Relaxed point defects in STe4Mg5 (I-4)

Each is one defect in a periodic cell, named by the atoms that it adds and removes. Nearby atoms may have rearranged, and its site needn't be the most stable one. Unless it was free, the lattice is the bulk crystal's, which may come from another functional.

One S vacancy (Mg30S5Te24), relaxed in r2SCAN+rVV10:
59
Lattice="4.9582 4.9582 9.4101 0 0 18.8202 4.9582 -14.8747 -9.4101" pbc="T T T"
Mg 5.873 -13.038 -4.531
Te 7.051 -10.932 -3.107
Mg 4.968 -9.937 -1.566
Te 6.032 -7.916 0.016
Te 2.079 -5.982 -0.008
Mg 8.253 -9.094 1.292
Mg 1.663 -0.822 1.292
Mg 5.882 -13.053 1.729
Mg 4.095 -6.818 1.728
Te 7.042 -10.911 3.089
Te 8.917 -7.049 3.114
S 4.958 -4.958 3.128
Te 1 -2.868 3.114
Mg 6.794 -5.885 4.52
Mg 3.123 -4.032 4.52
Mg 4.989 -9.946 4.705
Mg 4.928 0.029 4.705
Te 5.962 -7.88 6.28
Te 2.035 -5.943 6.254
Te 7.882 -3.973 6.254
Te 3.954 -2.037 6.28
S 0 0 6.279
Mg 8.069 -9.047 7.686
Mg 1.847 -0.869 7.686
Mg 4.044 -6.782 7.995
Mg 5.872 -3.134 7.995
Mg 5.783 -13.2 8.125
Mg 4.133 3.283 8.125
Te 6.958 -10.976 9.393
Te 8.905 -7.032 9.419
S 4.958 -4.958 9.409
Te 1.011 -2.884 9.419
Te 2.959 1.06 9.393
Mg 6.787 -5.873 10.816
Mg 3.129 -4.043 10.816
Mg 4.935 -9.92 10.976
Mg 4.981 0.003 10.976
Te 2.028 -5.945 12.547
Te 7.889 -3.972 12.547
S 0 0 12.547
Te 5.959 -7.882 12.559
Te 3.957 -2.035 12.559
Mg 8.089 -9.014 13.964
Mg 1.828 -0.903 13.964
Mg 4.045 -6.786 14.277
Mg 5.872 -3.13 14.277
Mg 4.044 3.122 14.289
Te 8.938 -7.031 15.726
S 4.958 -4.958 15.686
Te 0.979 -2.885 15.726
Te 2.866 1.015 15.713
Mg 6.789 -5.877 17.089
Mg 3.127 -4.039 17.089
Mg 4.948 0.02 17.254
Te 7.838 -3.934 18.812
Te 3.884 -2 18.837
Mg 5.821 -3.099 20.548
Mg 4.034 3.137 20.55
Te 2.875 0.994 21.909
